Relaxed crystal structures

Nb2Mn3Ni (P63/mmc), relaxed in r2SCAN:
{"group": "P6_3/mmc", "cell": {"a": 4.987, "c": 7.927}, "sites": [["Nb", "4f", "1/3", "2/3", 0.0658], ["Mn", "6h", 0.8293, 0.6586, 0.25], ["Ni", "2a", 0, 0, 0]]}
